Relaxed structures from a DFT study of the aqueous cleavage of the Si-N bond of Si(OH)3-N(SiH3)2 (a cluster model of silicon nitride) by F⁻; 3 further explicit waters

They can include metastable forms and fragments. Learned potentials proposed many of the starting structures.

The reactants' complex (1 F, 15 H, 1 N, 6 O and 3 Si atoms, charge -1, singlet), relaxed in B3LYP-D4 in a continuum of water:
26
pbc="F F F"
O -1.854 -0.86 0.511
Si -0.362 -0.179 0.556
O 0.764 -1.334 0.263
O -0.238 1.058 -0.505
N -0.093 0.412 2.154
Si 1.26 -0.189 3.075
Si -1.141 1.604 2.871
F -0.923 0.492 -2.896
O 2.758 -0.791 -1.437
O -2.703 -1.179 -2.052
O 1.285 -0.567 -3.697
H -2.237 -1.019 -0.392
H 1.528 -1.111 -0.336
H -0.503 0.878 -1.459
H 1.245 0.539 4.372
H 1.154 -1.642 3.355
H 2.557 0.07 2.404
H -2.186 1.976 1.889
H -1.796 1.078 4.097
H -0.383 2.822 3.256
H 2.271 -0.661 -2.294
H 3.168 0.066 -1.246
H -2.061 -0.53 -2.464
H -3.582 -0.804 -2.21
H 1.656 0.009 -4.382
H 0.419 -0.139 -3.429

The products' complex (1 F, 15 H, 1 N, 6 O and 3 Si atoms, charge -1, singlet), relaxed in B3LYP-D4 in a continuum of water:
26
pbc="F F F"
O 1.277 0.661 2.879
Si 1.367 1.326 1.378
O -0.09 1.977 0.96
O 2.011 0.406 0.268
N -1.314 0.53 -1.217
Si -1.617 -1.02 -0.486
Si -2.505 1.595 -1.899
F 2.262 2.66 1.677
O 1.443 0.663 -2.279
O 2.057 -2.197 0.514
O 0.758 -2.022 2.895
H 1.062 -0.304 2.928
H -0.561 1.526 0.221
H 1.703 0.564 -1.31
H -3.059 -1.345 -0.625
H -0.799 -2.066 -1.149
H -1.282 -1.018 0.961
H -1.912 2.946 -2.051
H -2.996 1.152 -3.232
H -3.662 1.652 -0.974
H 1.698 -0.173 -2.695
H -0.394 0.578 -1.691
H 2.043 -1.195 0.383
H 1.513 -2.556 -0.202
H 1.188 -2.205 2.018
H -0.191 -2.134 2.731

An intermediate (1 F, 15 H, 1 N, 6 O and 3 Si atoms, charge -1, singlet), relaxed in B3LYP-D4 in a continuum of water:
26
pbc="F F F"
O 1.727 -0.877 -0.55
Si 0.638 -1.242 0.705
O 1.097 -2.318 1.92
O 1.204 0.117 1.677
N -0.992 -0.57 0.636
Si -1.383 0.715 1.741
Si -2.181 -1.283 -0.408
F 0.113 -2.589 -0.281
O 0.146 2.427 -1.705
O 2.086 2.352 0.347
O 0.647 -0.005 -2.889
H 1.034 -0.408 -2.071
H 0.916 -3.242 1.698
H 1.592 -0.123 2.528
H -1.098 0.393 3.162
H -2.861 0.905 1.669
H -0.795 2.036 1.414
H -1.749 -1.366 -1.826
H -2.639 -2.631 0.018
H -3.387 -0.411 -0.397
H 0.29 3.128 -2.358
H 1.419 2.417 -0.371
H 1.775 1.595 0.897
H 2.296 -0.124 -0.334
H 0.293 1.582 -2.198
H -0.189 -0.479 -3.024

An intermediate (1 F, 15 H, 1 N, 6 O and 3 Si atoms, charge -1, singlet), relaxed in B3LYP-D4 in a continuum of water:
26
pbc="F F F"
O 0.701 -0.909 -1.945
Si 1.282 0.536 -1.332
O 2.709 0.554 -0.47
O 0.249 1.807 -1.292
N 0.477 -0.153 0.486
Si 1.12 0.744 1.896
Si 0.516 -1.934 0.663
F 2.033 1 -2.777
O -2.241 -0.623 -2.023
O -1.962 1.204 -0.088
O -2.79 -0.512 1.761
H 0.976 -1.104 -2.853
H 3.475 0.872 -0.97
H -0.64 1.663 -0.808
H 2.343 0.068 2.372
H 1.365 2.155 1.546
H 0.089 0.679 2.961
H 0.37 -2.231 2.112
H 1.829 -2.441 0.222
H -0.608 -2.549 -0.064
H -2.237 0.09 -1.32
H -1.298 -0.858 -2.101
H -2.53 1.981 0.012
H -0.515 0.144 0.408
H -2.223 -0.346 2.528
H -2.492 0.162 1.075

A reactant or product on its own (9 H, 1 N, 3 O and 3 Si atoms, singlet), relaxed in B3LYP-D4 in a continuum of water:
16
pbc="F F F"
O 1.37 1.654 0.759
Si 0.498 1.068 -0.501
O 1.405 0.837 -1.848
O -0.605 2.141 -1.068
N -0.192 -0.372 0.126
Si 0.093 -0.876 1.779
Si -1.209 -1.384 -0.876
H 1.863 2.482 0.658
H 2.133 0.199 -1.802
H -1.312 2.427 -0.471
H 1.529 -1.132 2.041
H -0.408 0.12 2.756
H -0.659 -2.144 1.958
H -0.63 -2.744 -1.007
H -2.565 -1.513 -0.288
H -1.31 -0.761 -2.216
